Relaxed structures from a DFT study of gaseous Mn(iPr-amd); name: (N,N'-diisopropylacetamidinato)manganese

They can include metastable forms and fragments. An ion may have rearranged or come apart. Learned potentials proposed many of the starting structures.

The neutral form of Mn(iPr-amd) (8 C, 17 H, 1 Mn and 2 N atoms, septet), relaxed in ωB97X-D3(BJ):
28
pbc="F F F"
Mn -1.896 -0.967 0.987
C -0.173 -3.426 -1.193
C 0.243 -1.979 -1.457
C -0.246 -1.505 -2.829
N -0.29 -1.148 -0.392
C 0.182 0.05 -0.06
C 1.405 0.685 -0.682
N -0.541 0.658 0.877
C -0.184 1.934 1.473
C -1.467 2.681 1.836
C 0.704 1.732 2.706
H 0.197 -3.763 -0.213
H -1.272 -3.511 -1.189
H 0.221 -4.101 -1.969
H 1.349 -1.946 -1.45
H 0.07 -0.469 -3.029
H -1.347 -1.533 -2.865
H 0.144 -2.145 -3.638
H 2.093 1.041 0.098
H 1.103 1.558 -1.281
H 1.944 -0.012 -1.334
H 0.37 2.554 0.743
H -1.244 3.659 2.292
H -2.057 2.091 2.556
H -2.088 2.844 0.942
H 0.978 2.695 3.166
H 1.631 1.197 2.446
H 0.169 1.128 3.457

The cation of Mn(iPr-amd) (8 C, 17 H, 1 Mn and 2 N atoms, charge +1, sextet), relaxed in ωB97X-D3(BJ):
28
pbc="F F F"
Mn -1.758 -0.845 0.909
C -0.677 1.835 3.063
C 0.371 1.378 2.053
C 1.573 0.724 2.734
N -0.274 0.45 1.123
C 0.163 0.129 -0.102
C 1.382 0.717 -0.748
N -0.599 -0.801 -0.696
C -0.404 -1.314 -2.052
C -0.876 -2.765 -2.088
C -1.149 -0.448 -3.069
H -1.527 2.322 2.56
H -1.052 0.973 3.644
H -0.248 2.552 3.778
H 0.709 2.264 1.489
H 2.329 0.401 2.002
H 1.254 -0.161 3.308
H 2.055 1.427 3.43
H 1.166 1.005 -1.786
H 2.179 -0.043 -0.771
H 1.751 1.592 -0.202
H 0.674 -1.298 -2.282
H -0.74 -3.198 -3.09
H -1.952 -2.824 -1.845
H -0.317 -3.383 -1.369
H -0.989 -0.825 -4.091
H -0.812 0.599 -3.036
H -2.232 -0.464 -2.866

The anion of Mn(iPr-amd) (8 C, 17 H, 1 Mn and 2 N atoms, charge -1, sextet), relaxed in ωB97X-D3(BJ):
28
pbc="F F F"
Mn -2.054 -1.009 1.01
C -2.556 0.189 -2.572
C -1.314 0.793 -1.915
C -1.519 2.29 -1.642
N -1.04 0.066 -0.697
C 0.14 0.035 -0.1
C 1.402 0.649 -0.692
N 0.143 -0.569 1.078
C 1.346 -0.821 1.837
C 1.012 -0.756 3.329
C 1.945 -2.189 1.477
H -2.396 -0.879 -2.786
H -3.415 0.259 -1.885
H -2.808 0.71 -3.513
H -0.479 0.691 -2.642
H -0.615 2.74 -1.201
H -2.342 2.42 -0.92
H -1.767 2.844 -2.566
H 2.217 -0.09 -0.718
H 1.739 1.491 -0.066
H 1.241 1.023 -1.71
H 2.118 -0.049 1.637
H 1.9 -0.963 3.952
H 0.228 -1.494 3.568
H 0.615 0.238 3.591
H 2.852 -2.407 2.069
H 2.208 -2.236 0.408
H 1.198 -2.977 1.669
